Relaxed crystal structures

SbTe2F6 (P-1), relaxed in r2SCAN+rVV10:
{"group": "P-1", "cell": {"a": 5.364, "b": 8, "c": 8.46, "alpha": 72.46, "beta": 76.9, "gamma": 77.59}, "sites": [["Sb", "2i", 0.1165, 0.1762, 0.1543], ["Te", "2i", 0.3386, 0.5508, 0.306], ["Te", "2i", 0.4481, 0.2623, 0.5587], ["F", "2i", 0.0535, 0.2037, 0.9372], ["F", "2i", 0.0795, 0.6003, 0.8311], ["F", "2i", 0.18, 0.9331, 0.7423], ["F", "2i", 0.1874, 0.1465, 0.3747], ["F", "2i", 0.3229, 0.9497, 0.1582], ["F", "2i", 0.415, 0.2872, 0.0634]]}

K3TeF7 (Cm), relaxed in r2SCAN+rVV10:
{"group": "Cm", "cell": {"a": 8.471, "b": 8.401, "c": 6.769, "beta": 123.81}, "sites": [["K", "2a", 0, 0, 0], ["K", "4b", 0.0127, 0.2633, 0.5279], ["Te", "2a", 0.4588, 0, 0.9924], ["F", "2a", 0.1211, 0, 0.7324], ["F", "2a", 0.3655, 0, 0.2373], ["F", "2a", 0.6424, 0, 0.8875], ["F", "4b", 0.1456, 0.3418, 0.2408], ["F", "4b", 0.3816, 0.222, 0.7936]]}

K3TeF7 (P4/mbm), relaxed in r2SCAN+rVV10:
{"group": "P4/mbm", "cell": {"a": 7.89, "c": 6.011}, "sites": [["Te", "2d", 0, 0.5, 0], ["K", "2a", 0, 0, 0], ["K", "4h", 0.187, 0.687, 0.5], ["F", "2b", 0, 0, 0.5], ["F", "4g", 0.1853, 0.6853, 0], ["F", "8k", 1.1202, 0.3798, 0.2618]]}

MoTe6O6F30 (P-1), relaxed in r2SCAN+D4:
{"group": "P-1", "cell": {"a": 8.882, "b": 8.879, "c": 8.935, "alpha": 68.23, "beta": 64.81, "gamma": 83.71}, "sites": [["Mo", "1a", 0, 0, 0], ["Te", "2i", 0.0016, 0.2392, 0.2481], ["Te", "2i", 0.3226, 0.7474, 0.0839], ["Te", "2i", 0.3312, 0.2459, 0.5958], ["O", "2i", 0.0069, 0.1798, 0.0638], ["O", "2i", 0.1254, 0.1287, 0.7587], ["O", "2i", 0.1992, 0.9308, 0.0282], ["F", "2i", 0.0029, 0.7079, 0.57], ["F", "2i", 0.1032, 0.5746, 0.8204], ["F", "2i", 0.1078, 0.0541, 0.32], ["F", "2i", 0.1267, 0.621, 0.2296], ["F", "2i", 0.2049, 0.3512, 0.1026], ["F", "2i", 0.203, 0.8707, 0.6036], ["F", "2i", 0.2232, 0.4331, 0.5398], ["F", "2i", 0.3172, 0.7914, 0.2713], ["F", "2i", 0.3218, 0.2019, 0.4145], ["F", "2i", 0.3324, 0.7018, 0.8951], ["F", "2i", 0.3453, 0.2933, 0.7737], ["F", "2i", 0.4375, 0.5662, 0.1411], ["F", "2i", 0.4431, 0.06, 0.6478], ["F", "2i", 0.468, 0.6405, 0.5589], ["F", "2i", 0.4796, 0.1307, 0.0603]]}
